Relaxed structures: Fm-3m BaF2(110) on Fm-3m BaSe(100)

5 cells of BaF2(110) on 6 of BaSe(100), with [1-11] along [01-3]; the film is strained by +1.9% and −4.0% in the plane and +0.9% along its normal. The learned potential PET-MAD placed the film on the substrate, for up to three pairs of terminations. DFT then relaxed up to 6 Å on each side of the interface, with the rest of the substrate held and the rest of the film rigid, and the same atoms of each slab alone.

The interface (81 Ba, 90 F and 36 Se atoms), relaxed in r2SCAN+rVV10:
207
Lattice="4.6734 9.3468 0 -9.3468 9.3468 0 0 0 50.4" pbc="T T F"
Se 0.002 0.005 6.686
Ba -2.334 2.341 6.708
Se -4.672 4.679 6.686
Se 0.002 4.679 6.686
Ba -7.008 7.014 6.708
Ba -2.334 7.014 6.708
Ba 2.339 7.014 6.708
Se -4.672 9.352 6.686
Se 0.002 9.352 6.686
Ba -7.008 11.687 6.708
Ba -2.334 11.687 6.708
Se -4.672 14.026 6.686
Ba 0.003 0.005 9.938
Se -2.335 2.343 9.944
Ba -4.67 4.679 9.938
Ba 0.003 4.679 9.938
Se -7.008 7.017 9.944
Se -2.335 7.017 9.944
Se 2.338 7.017 9.944
Ba -4.67 9.352 9.938
Ba 0.003 9.352 9.938
Se -7.008 11.69 9.944
Se -2.335 11.69 9.944
Ba -4.67 14.026 9.938
Se 0 0 13.259
Ba -2.337 2.337 13.259
Se -4.673 4.673 13.259
Se 0 4.673 13.259
Ba -7.01 7.01 13.259
Ba -2.337 7.01 13.259
Ba 2.337 7.01 13.259
Se -4.673 9.347 13.259
Se 0 9.347 13.259
Ba -7.01 11.684 13.259
Ba -2.337 11.684 13.259
Se -4.673 14.02 13.259
Ba 0 0 16.563
Se -2.337 2.337 16.563
Ba -4.673 4.673 16.563
Ba 0 4.673 16.563
Se -7.01 7.01 16.563
Se -2.337 7.01 16.563
Se 2.337 7.01 16.563
Ba -4.673 9.347 16.563
Ba 0 9.347 16.563
Se -7.01 11.684 16.563
Se -2.337 11.684 16.563
Ba -4.673 14.02 16.563
Se -0.026 0.055 19.843
Se 0.024 4.615 19.843
Se -4.717 4.732 19.849
Se -4.631 9.284 19.849
Ba -6.927 11.674 19.844
Ba -2.337 11.681 19.84
Ba 2.251 11.688 19.844
Ba -2.263 6.99 19.896
Ba 2.335 7.009 19.922
Ba -2.412 16.373 19.897
Se 0.001 9.338 19.951
Se -4.676 14.024 19.955
Ba -0.017 0.195 23.034
Ba 0.013 4.473 23.032
Se -2.339 11.68 23.041
Se -2.462 2.471 23.1
Ba -4.398 9.193 23.06
Se -6.889 11.543 23.099
Ba -0.278 14.164 23.061
Se 2.336 7.007 23.214
Se -2.206 6.82 23.293
Se -7.144 7.194 23.29
Ba 0.17 9.445 23.631
Ba -4.843 13.916 23.615
F -0.423 3.848 25.805
F -3.756 9.45 25.774
F -8.93 10.162 25.802
F -0.92 13.909 25.767
F 0.152 11.046 26.003
F -4.834 12.31 26.005
Ba -3.062 4.05 26.101
F 1.493 8.555 26.099
Ba -6.292 9.963 26.099
F -6.177 14.805 26.104
Ba -2.341 11.68 26.218
Ba 0.577 6.162 26.267
Ba -5.256 17.194 26.265
F -1.882 6.182 26.678
F -7.47 7.83 26.674
Ba -0.004 2.331 28.164
Ba -2.837 7.903 28.233
Ba -1.844 15.457 28.235
F -2.547 2.821 28.271
F 1.169 4.693 28.318
F -4.024 5.486 28.285
F -5.332 8.526 28.287
F 3.496 9.316 28.316
Ba 0.904 9.841 28.303
F -1.7 10.27 28.315
F -6.809 11.19 28.27
F -2.98 13.09 28.314
Ba -5.586 13.516 28.302
F -0.15 7.5 28.385
F -4.531 15.858 28.383
F -0.684 3.674 30.441
F -8.671 10.335 30.44
Ba -3.277 4.218 30.495
Ba 0.455 6.065 30.522
F -2.144 6.586 30.475
F -7.212 7.424 30.475
F 1.626 8.449 30.514
F -3.487 9.302 30.508
Ba -6.079 9.792 30.495
F 0.244 11.198 30.498
Ba -2.341 11.678 30.525
F -4.925 12.158 30.498
F -1.193 14.055 30.508
F -6.308 14.909 30.514
Ba -5.138 17.291 30.521
Ba -0.004 2.331 32.7
F -2.588 2.828 32.7
F 1.151 4.697 32.7
F -3.963 5.574 32.7
F -0.224 7.443 32.7
Ba -2.808 7.939 32.7
F -5.392 8.436 32.7
F 3.514 9.312 32.7
Ba 0.931 9.808 32.7
F -1.653 10.305 32.7
F -6.767 11.182 32.7
F -3.028 13.051 32.7
Ba -5.612 13.547 32.7
Ba -1.873 15.416 32.7
F -4.457 15.913 32.7
F -0.692 3.704 34.895
Ba -3.275 4.2 34.895
Ba 0.463 6.07 34.895
F -2.121 6.567 34.895
F -7.235 7.443 34.895
F 1.618 8.436 34.895
F -3.496 9.312 34.895
Ba -6.079 9.808 34.895
F -8.663 10.305 34.895
F 0.243 11.182 34.895
Ba -2.34 11.678 34.895
F -4.925 12.175 34.895
F -1.186 14.044 34.895
F -6.3 14.921 34.895
Ba -5.145 17.286 34.895
Ba -0.004 2.331 37.09
F -2.588 2.828 37.09
F 1.151 4.697 37.09
F -3.963 5.574 37.089
F -0.224 7.443 37.089
Ba -2.808 7.939 37.09
F -5.392 8.436 37.09
F 3.514 9.312 37.089
Ba 0.931 9.808 37.09
F -1.653 10.305 37.09
F -6.767 11.182 37.089
F -3.028 13.051 37.089
Ba -5.612 13.547 37.09
Ba -1.873 15.416 37.09
F -4.457 15.913 37.09
F -0.685 3.692 39.306
Ba -3.277 4.201 39.271
Ba 0.462 6.07 39.271
F -2.128 6.579 39.306
F -7.228 7.431 39.306
F 1.61 8.448 39.306
F -3.489 9.3 39.306
Ba -6.081 9.809 39.271
F -8.671 10.318 39.306
F 0.249 11.17 39.306
Ba -2.342 11.678 39.271
F -4.932 12.187 39.306
F -1.194 14.057 39.306
F -6.293 14.909 39.306
Ba -5.146 17.286 39.271
F -2.599 2.844 41.478
F 1.14 4.714 41.478
F -3.958 5.561 41.477
F -0.219 7.431 41.477
F -5.403 8.453 41.478
F 3.52 9.3 41.477
F -1.664 10.322 41.478
F -6.762 11.17 41.477
F -3.023 13.039 41.477
F -4.468 15.93 41.478
Ba -0.007 2.332 41.568
Ba -2.811 7.94 41.568
Ba 0.928 9.81 41.568
Ba -5.615 13.548 41.568
Ba -1.877 15.418 41.568
Ba -3.276 4.202 43.559
Ba 0.462 6.072 43.559
Ba -6.08 9.81 43.559
Ba -2.342 11.68 43.559
Ba -5.146 17.288 43.559
F -0.742 3.808 43.664
F -2.072 6.471 43.66
F -7.285 7.547 43.664
F 1.666 8.341 43.66
F -3.546 9.416 43.664
F -8.615 10.21 43.66
F 0.192 11.285 43.664
F -4.876 12.08 43.66
F -1.138 13.949 43.66
F -6.35 15.024 43.664

The strained slab of Fm-3m BaF2(110) alone (45 Ba and 90 F atoms), relaxed in r2SCAN+rVV10:
135
Lattice="4.6734 9.3468 0 -9.3468 9.3468 0 0 0 30.72" pbc="T T F"
F -0.742 3.806 6.589
F -2.075 6.471 6.598
F -7.283 7.541 6.594
F 1.668 8.338 6.595
F -3.544 9.412 6.587
F -8.615 10.206 6.593
F 0.194 11.282 6.591
F -4.877 12.076 6.595
F -1.14 13.949 6.593
F -6.351 15.021 6.591
Ba -3.278 4.2 6.697
Ba 0.463 6.07 6.698
Ba -6.078 9.807 6.697
Ba -2.341 11.677 6.698
Ba -5.146 17.283 6.698
Ba -0.007 2.329 8.683
Ba -2.811 7.937 8.686
Ba 0.927 9.808 8.69
Ba -5.614 13.546 8.69
Ba -1.876 15.416 8.686
F -2.598 2.841 8.778
F 1.141 4.71 8.779
F -3.958 5.56 8.78
F -0.218 7.43 8.78
F -5.402 8.449 8.779
F 3.52 9.299 8.78
F -1.664 10.318 8.779
F -6.762 11.167 8.779
F -3.023 13.038 8.78
F -4.468 15.926 8.779
F -0.685 3.691 10.954
Ba -3.276 4.199 10.988
Ba 0.462 6.067 10.988
F -2.129 6.578 10.952
F -7.228 7.429 10.954
F 1.61 8.447 10.953
F -3.491 9.3 10.955
Ba -6.082 9.807 10.988
F -8.672 10.317 10.953
F 0.25 11.167 10.954
Ba -2.342 11.676 10.988
F -4.934 12.188 10.952
F -1.192 14.055 10.954
F -6.294 14.907 10.954
Ba -5.146 17.285 10.988
Ba -0.004 2.329 13.169
F -2.588 2.826 13.169
F 1.151 4.695 13.169
F -3.963 5.572 13.169
F -0.224 7.441 13.169
Ba -2.808 7.937 13.169
F -5.392 8.434 13.169
F 3.514 9.31 13.169
Ba 0.931 9.806 13.169
F -1.653 10.303 13.169
F -6.767 11.18 13.169
F -3.028 13.049 13.169
Ba -5.612 13.545 13.169
Ba -1.873 15.415 13.169
F -4.457 15.911 13.169
F -0.692 3.702 15.363
Ba -3.275 4.198 15.364
Ba 0.464 6.068 15.364
F -2.12 6.565 15.364
F -7.234 7.441 15.363
F 1.618 8.434 15.364
F -3.496 9.31 15.363
Ba -6.079 9.806 15.364
F -8.663 10.303 15.364
F 0.243 11.18 15.363
Ba -2.34 11.676 15.364
F -4.925 12.173 15.364
F -1.186 14.042 15.364
F -6.3 14.919 15.363
Ba -5.144 17.284 15.364
Ba -0.004 2.329 17.558
F -2.588 2.826 17.558
F 1.151 4.695 17.558
F -3.963 5.572 17.558
F -0.224 7.441 17.558
Ba -2.808 7.937 17.558
F -5.392 8.434 17.558
F 3.514 9.31 17.558
Ba 0.931 9.806 17.558
F -1.653 10.303 17.558
F -6.767 11.18 17.558
F -3.028 13.049 17.558
Ba -5.612 13.545 17.558
Ba -1.873 15.415 17.558
F -4.457 15.911 17.558
Ba -3.277 4.199 19.739
Ba 0.462 6.068 19.739
Ba -6.081 9.807 19.739
Ba -2.342 11.676 19.739
Ba -5.146 17.284 19.739
F -0.685 3.69 19.774
F -2.128 6.577 19.775
F -7.228 7.429 19.774
F 1.61 8.446 19.775
F -3.489 9.299 19.774
F -8.671 10.316 19.775
F 0.249 11.168 19.774
F -4.932 12.185 19.775
F -1.194 14.055 19.775
F -6.293 14.907 19.774
F -2.599 2.842 21.947
F 1.14 4.712 21.947
F -3.957 5.559 21.946
F -0.219 7.429 21.946
F -5.403 8.45 21.947
F 3.52 9.298 21.946
F -1.664 10.32 21.947
F -6.761 11.168 21.946
F -3.023 13.037 21.946
F -4.468 15.928 21.947
Ba -0.007 2.33 22.037
Ba -2.811 7.938 22.037
Ba 0.928 9.808 22.037
Ba -5.615 13.546 22.037
Ba -1.876 15.416 22.037
Ba -3.276 4.2 24.028
Ba 0.463 6.07 24.028
Ba -6.08 9.808 24.028
Ba -2.342 11.678 24.028
Ba -5.146 17.286 24.028
F -0.742 3.806 24.133
F -2.072 6.47 24.128
F -7.285 7.545 24.133
F 1.666 8.339 24.128
F -3.546 9.414 24.133
F -8.615 10.208 24.128
F 0.193 11.283 24.133
F -4.876 12.078 24.128
F -1.138 13.947 24.128
F -6.35 15.022 24.133
